Relaxed structures from a DFT study of the reaction SiHCl3(g) → SiHCl2* + Cl* (dissociative adsorption; the two halves go to the two atoms of one dimer) at whichever two nearby dimer atoms give the lowest path (bare Si and bare Si) on clean Si(001)-2×1, calculated in a cell of four dimers

They can include metastable forms and reference structures, such as a clean host or a free molecule. Learned potentials proposed many of the starting structures, and made any amorphous part.

A slab (Cl3H17Si57), relaxed in r2SCAN+rVV10 with the first 32 atoms held:
77
Lattice="10.8716 0 0 0 10.8716 0 0 0 27.5" pbc="T T F"
H 1.917 0.801 6
H 7.353 0.801 6
H 0.801 1.917 6
H 6.237 1.917 6
H 4.635 3.519 6
H 10.07 3.519 6
H 3.519 4.635 6
H 8.955 4.635 6
H 1.917 6.237 6
H 7.353 6.237 6
H 0.801 7.353 6
H 6.237 7.353 6
H 4.635 8.955 6
H 10.07 8.955 6
H 3.519 10.07 6
H 8.955 10.07 6
Si 2.718 0 6.968
Si 8.154 0 6.968
Si 0 2.718 6.968
Si 5.436 2.718 6.968
Si 2.718 5.436 6.968
Si 8.154 5.436 6.968
Si 0 8.154 6.968
Si 5.436 8.154 6.968
Si 4.077 1.359 8.327
Si 9.513 1.359 8.327
Si 1.359 4.077 8.327
Si 6.795 4.077 8.327
Si 4.077 6.795 8.327
Si 9.513 6.795 8.327
Si 1.359 9.513 8.327
Si 6.795 9.513 8.327
Si 5.446 0.01 9.685
Si 8.109 2.674 9.683
Si 2.762 2.763 9.683
Si 0.014 5.447 9.682
Si 5.426 5.425 9.684
Si 2.673 8.108 9.682
Si 8.199 8.2 9.682
Si 10.86 10.862 9.684
Si 1.38 1.381 10.943
Si 9.497 4.055 10.938
Si 6.819 6.816 10.94
Si 4.055 9.488 10.943
Si 6.772 1.34 11.14
Si 4.098 4.098 11.14
Si 1.339 6.773 11.14
Si 9.532 9.536 11.14
Si 2.719 0.001 12.268
Si 0.001 2.72 12.271
Si 8.164 5.437 12.26
Si 5.437 8.149 12.269
Si 8.148 0.001 12.547
Si 5.435 2.72 12.549
Si 2.721 5.437 12.548
Si 0 8.156 12.544
Si 3.925 1.359 13.799
Si 9.504 1.51 13.799
Si 1.364 3.93 13.802
Si 6.947 4.088 13.785
Si 9.359 6.808 13.799
Si 4.075 6.946 13.808
Si 6.788 9.362 13.797
Si 1.512 9.507 13.798
Si 0.692 0.692 14.519
Si 10.181 4.754 14.523
Si 6.137 6.141 14.537
Si 4.733 10.177 14.545
Si 2.259 2.257 15.247
Si 8.606 3.184 15.236
Si 7.711 7.722 15.267
Si 3.158 8.595 15.27
Cl 6.316 0.668 17.096
Cl 5.206 3.831 17.14
Si 6.192 2.391 18.19
H 7.544 2.847 18.518
Cl 5.147 1.996 19.882

A slab (Cl3H17Si57), relaxed in r2SCAN+rVV10 with the first 32 atoms held:
77
Lattice="10.8716 0 0 0 10.8716 0 0 0 27.5" pbc="T T F"
H 1.917 0.801 6
H 7.353 0.801 6
H 0.801 1.917 6
H 6.237 1.917 6
H 4.635 3.519 6
H 10.07 3.519 6
H 3.519 4.635 6
H 8.955 4.635 6
H 1.917 6.237 6
H 7.353 6.237 6
H 0.801 7.353 6
H 6.237 7.353 6
H 4.635 8.955 6
H 10.07 8.955 6
H 3.519 10.07 6
H 8.955 10.07 6
Si 2.718 0 6.968
Si 8.154 0 6.968
Si 0 2.718 6.968
Si 5.436 2.718 6.968
Si 2.718 5.436 6.968
Si 8.154 5.436 6.968
Si 0 8.154 6.968
Si 5.436 8.154 6.968
Si 4.077 1.359 8.327
Si 9.513 1.359 8.327
Si 1.359 4.077 8.327
Si 6.795 4.077 8.327
Si 4.077 6.795 8.327
Si 9.513 6.795 8.327
Si 1.359 9.513 8.327
Si 6.795 9.513 8.327
Si 5.445 0.007 9.686
Si 8.109 2.672 9.684
Si 2.761 2.763 9.68
Si 0.014 5.447 9.682
Si 5.424 5.425 9.684
Si 2.673 8.109 9.685
Si 8.198 8.2 9.68
Si 10.859 10.86 9.684
Si 1.381 1.38 10.937
Si 9.498 4.053 10.937
Si 6.819 6.817 10.938
Si 4.058 9.486 10.949
Si 6.772 1.335 11.141
Si 4.094 4.098 11.138
Si 1.336 6.774 11.141
Si 9.53 9.534 11.139
Si 2.716 0.003 12.265
Si 10.87 2.71 12.268
Si 8.163 5.436 12.254
Si 5.44 8.146 12.277
Si 5.432 2.717 12.542
Si 2.712 5.433 12.549
Si 10.862 8.151 12.546
Si 8.148 10.865 12.551
Si 3.926 1.361 13.8
Si 9.499 1.512 13.803
Si 1.356 3.922 13.801
Si 6.943 4.092 13.766
Si 9.351 6.798 13.805
Si 4.069 6.942 13.805
Si 6.801 9.349 13.816
Si 1.496 9.52 13.79
Si 0.686 0.702 14.538
Si 10.164 4.737 14.528
Si 4.74 10.17 14.528
Si 6.117 6.123 14.568
Si 8.579 3.175 15.242
Si 3.154 8.613 15.235
Si 2.268 2.267 15.256
Si 7.71 7.703 15.294
H 2.648 5.501 16.571
Cl 5.254 4.381 17.084
Si 3.503 5.229 17.733
Cl 3.959 6.955 18.689
Cl 2.586 3.959 19.014

A slab (Cl3H17Si57), relaxed in r2SCAN+rVV10 with the first 32 atoms held:
77
Lattice="10.8716 0 0 0 10.8716 0 0 0 27.5" pbc="T T F"
H 1.917 0.801 6
H 7.353 0.801 6
H 0.801 1.917 6
H 6.237 1.917 6
H 4.635 3.519 6
H 10.07 3.519 6
H 3.519 4.635 6
H 8.955 4.635 6
H 1.917 6.237 6
H 7.353 6.237 6
H 0.801 7.353 6
H 6.237 7.353 6
H 4.635 8.955 6
H 10.07 8.955 6
H 3.519 10.07 6
H 8.955 10.07 6
Si 2.718 0 6.968
Si 8.154 0 6.968
Si 0 2.718 6.968
Si 5.436 2.718 6.968
Si 2.718 5.436 6.968
Si 8.154 5.436 6.968
Si 0 8.154 6.968
Si 5.436 8.154 6.968
Si 4.077 1.359 8.327
Si 9.513 1.359 8.327
Si 1.359 4.077 8.327
Si 6.795 4.077 8.327
Si 4.077 6.795 8.327
Si 9.513 6.795 8.327
Si 1.359 9.513 8.327
Si 6.795 9.513 8.327
Si 5.448 0.014 9.684
Si 8.11 2.674 9.684
Si 2.761 2.761 9.681
Si 0.012 5.447 9.684
Si 5.424 5.424 9.684
Si 2.674 8.109 9.683
Si 8.2 8.2 9.679
Si 10.86 10.86 9.684
Si 1.378 1.381 10.941
Si 9.491 4.058 10.944
Si 6.817 6.819 10.935
Si 4.057 9.494 10.94
Si 6.776 1.338 11.141
Si 4.095 4.095 11.138
Si 1.338 6.774 11.14
Si 9.532 9.533 11.139
Si 10.87 2.717 12.27
Si 8.15 5.438 12.262
Si 5.436 8.157 12.259
Si 2.713 10.869 12.266
Si 5.434 2.717 12.545
Si 2.718 5.432 12.546
Si 10.864 8.148 12.546
Si 8.151 10.866 12.55
Si 3.929 1.352 13.796
Si 9.506 1.508 13.803
Si 1.361 3.924 13.804
Si 6.944 4.089 13.781
Si 9.353 6.793 13.802
Si 4.09 6.947 13.772
Si 6.804 9.346 13.807
Si 1.502 9.507 13.797
Si 0.695 0.696 14.537
Si 10.168 4.735 14.526
Si 4.742 10.16 14.518
Si 6.099 6.102 14.63
Si 8.589 3.171 15.245
Si 3.164 8.588 15.236
Si 2.274 2.265 15.254
Si 7.724 7.712 15.293
Cl 5.171 5.17 16.989
H 5.392 7.997 17.558
Si 5.371 6.752 18.327
Cl 7.079 6.477 19.366
Cl 3.772 6.669 19.56

A slab (Cl3H17Si57), relaxed in r2SCAN+rVV10 with the first 32 atoms held:
77
Lattice="10.8716 0 0 0 10.8716 0 0 0 27.5" pbc="T T F"
H 1.917 0.801 6
H 7.353 0.801 6
H 0.801 1.917 6
H 6.237 1.917 6
H 4.635 3.519 6
H 10.07 3.519 6
H 3.519 4.635 6
H 8.955 4.635 6
H 1.917 6.237 6
H 7.353 6.237 6
H 0.801 7.353 6
H 6.237 7.353 6
H 4.635 8.955 6
H 10.07 8.955 6
H 3.519 10.07 6
H 8.955 10.07 6
Si 2.718 0 6.968
Si 8.154 0 6.968
Si 0 2.718 6.968
Si 5.436 2.718 6.968
Si 2.718 5.436 6.968
Si 8.154 5.436 6.968
Si 0 8.154 6.968
Si 5.436 8.154 6.968
Si 4.077 1.359 8.327
Si 9.513 1.359 8.327
Si 1.359 4.077 8.327
Si 6.795 4.077 8.327
Si 4.077 6.795 8.327
Si 9.513 6.795 8.327
Si 1.359 9.513 8.327
Si 6.795 9.513 8.327
Si 5.448 0.012 9.685
Si 8.113 2.68 9.683
Si 2.761 2.761 9.683
Si 0.013 5.448 9.684
Si 5.413 5.415 9.681
Si 2.683 8.114 9.684
Si 8.194 8.194 9.678
Si 10.863 10.865 9.687
Si 1.381 1.386 10.95
Si 9.495 4.062 10.948
Si 6.806 6.809 10.925
Si 4.065 9.494 10.954
Si 6.771 1.348 11.133
Si 4.089 4.09 11.149
Si 1.352 6.771 11.132
Si 9.529 9.53 11.131
Si 8.116 5.414 12.248
Si 10.868 2.722 12.282
Si 5.422 8.121 12.261
Si 2.717 10.87 12.277
Si 8.163 0.017 12.53
Si 0.017 8.161 12.524
Si 5.435 2.713 12.556
Si 2.712 5.435 12.561
Si 9.421 6.732 13.724
Si 3.915 1.366 13.818
Si 9.509 1.512 13.807
Si 1.359 3.922 13.827
Si 6.927 4.1 13.79
Si 4.109 6.92 13.796
Si 6.741 9.427 13.75
Si 1.504 9.513 13.805
Si 0.688 0.695 14.548
Si 4.671 10.16 14.542
Si 10.153 4.68 14.561
Si 5.902 5.89 14.937
Si 7.604 7.594 14.947
Si 3.143 8.559 15.242
Si 2.265 2.267 15.28
Si 8.55 3.138 15.257
Cl 5.43 5.412 16.906
Cl 9.569 9.818 16.925
Si 8.391 8.125 17.071
Cl 9.56 6.57 17.734
H 7.381 8.404 18.112

A slab (Cl3H17Si57), relaxed in r2SCAN+rVV10 with the first 32 atoms held:
77
Lattice="10.8716 0 0 0 10.8716 0 0 0 27.5" pbc="T T F"
H 1.917 0.801 6
H 7.353 0.801 6
H 0.801 1.917 6
H 6.237 1.917 6
H 4.635 3.519 6
H 10.07 3.519 6
H 3.519 4.635 6
H 8.955 4.635 6
H 1.917 6.237 6
H 7.353 6.237 6
H 0.801 7.353 6
H 6.237 7.353 6
H 4.635 8.955 6
H 10.07 8.955 6
H 3.519 10.07 6
H 8.955 10.07 6
Si 2.718 0 6.968
Si 8.154 0 6.968
Si 0 2.718 6.968
Si 5.436 2.718 6.968
Si 2.718 5.436 6.968
Si 8.154 5.436 6.968
Si 0 8.154 6.968
Si 5.436 8.154 6.968
Si 4.077 1.359 8.327
Si 9.513 1.359 8.327
Si 1.359 4.077 8.327
Si 6.795 4.077 8.327
Si 4.077 6.795 8.327
Si 9.513 6.795 8.327
Si 1.359 9.513 8.327
Si 6.795 9.513 8.327
Si 5.448 0.013 9.684
Si 8.114 2.684 9.684
Si 2.761 2.761 9.683
Si 0.012 5.448 9.684
Si 5.415 5.413 9.681
Si 2.68 8.113 9.682
Si 8.194 8.194 9.679
Si 10.865 10.863 9.687
Si 6.808 6.806 10.925
Si 4.062 9.495 10.948
Si 1.386 1.381 10.951
Si 9.494 4.065 10.954
Si 6.771 1.352 11.132
Si 4.09 4.089 11.149
Si 1.348 6.771 11.133
Si 9.53 9.529 11.132
Si 5.414 8.116 12.247
Si 10.87 2.717 12.278
Si 8.121 5.422 12.261
Si 2.723 10.868 12.282
Si 8.161 0.018 12.524
Si 0.018 8.164 12.53
Si 5.435 2.713 12.56
Si 2.713 5.435 12.556
Si 6.732 9.421 13.723
Si 3.924 1.358 13.827
Si 9.512 1.505 13.805
Si 1.366 3.916 13.818
Si 6.921 4.11 13.795
Si 9.428 6.741 13.75
Si 4.1 6.928 13.79
Si 1.512 9.509 13.807
Si 0.694 0.689 14.546
Si 10.161 4.672 14.543
Si 4.68 10.152 14.563
Si 5.89 5.902 14.936
Si 7.593 7.604 14.946
Si 8.558 3.145 15.243
Si 2.267 2.264 15.277
Si 3.138 8.55 15.259
Cl 5.411 5.43 16.905
Cl 9.811 9.571 16.927
Si 8.119 8.391 17.072
Cl 6.56 9.559 17.729
H 8.397 7.382 18.114

A slab (Cl3H17Si57), relaxed in r2SCAN+rVV10 with the first 32 atoms held:
77
Lattice="10.8716 0 0 0 10.8716 0 0 0 27.5" pbc="T T F"
H 1.917 0.801 6
H 7.353 0.801 6
H 0.801 1.917 6
H 6.237 1.917 6
H 4.635 3.519 6
H 10.07 3.519 6
H 3.519 4.635 6
H 8.955 4.635 6
H 1.917 6.237 6
H 7.353 6.237 6
H 0.801 7.353 6
H 6.237 7.353 6
H 4.635 8.955 6
H 10.07 8.955 6
H 3.519 10.07 6
H 8.955 10.07 6
Si 2.718 0 6.968
Si 8.154 0 6.968
Si 0 2.718 6.968
Si 5.436 2.718 6.968
Si 2.718 5.436 6.968
Si 8.154 5.436 6.968
Si 0 8.154 6.968
Si 5.436 8.154 6.968
Si 4.077 1.359 8.327
Si 9.513 1.359 8.327
Si 1.359 4.077 8.327
Si 6.795 4.077 8.327
Si 4.077 6.795 8.327
Si 9.513 6.795 8.327
Si 1.359 9.513 8.327
Si 6.795 9.513 8.327
Si 5.448 0.012 9.685
Si 8.113 2.68 9.682
Si 2.761 2.762 9.683
Si 0.013 5.448 9.684
Si 5.413 5.415 9.681
Si 2.684 8.114 9.684
Si 8.194 8.195 9.678
Si 10.863 10.865 9.687
Si 9.494 4.062 10.947
Si 6.805 6.809 10.925
Si 1.381 1.386 10.95
Si 4.064 9.494 10.955
Si 6.771 1.348 11.133
Si 4.089 4.09 11.149
Si 1.352 6.771 11.132
Si 9.53 9.531 11.132
Si 8.115 5.414 12.245
Si 2.717 0 12.278
Si 10.868 2.723 12.282
Si 5.422 8.121 12.262
Si 8.164 0.018 12.531
Si 0.018 8.161 12.523
Si 5.435 2.713 12.556
Si 2.714 5.435 12.561
Si 9.421 6.731 13.72
Si 3.916 1.366 13.818
Si 9.509 1.513 13.807
Si 1.36 3.922 13.827
Si 6.929 4.101 13.79
Si 4.11 6.921 13.797
Si 6.743 9.426 13.751
Si 1.504 9.513 13.805
Si 0.688 0.695 14.545
Si 4.673 10.161 14.542
Si 10.154 4.681 14.562
Si 5.904 5.89 14.937
Si 7.607 7.592 14.946
Si 3.145 8.56 15.241
Si 2.264 2.266 15.278
Si 8.551 3.139 15.259
Cl 5.433 5.41 16.907
Cl 9.521 9.859 16.925
Si 8.404 8.124 17.068
Cl 9.634 6.6 17.696
H 7.402 8.356 18.128
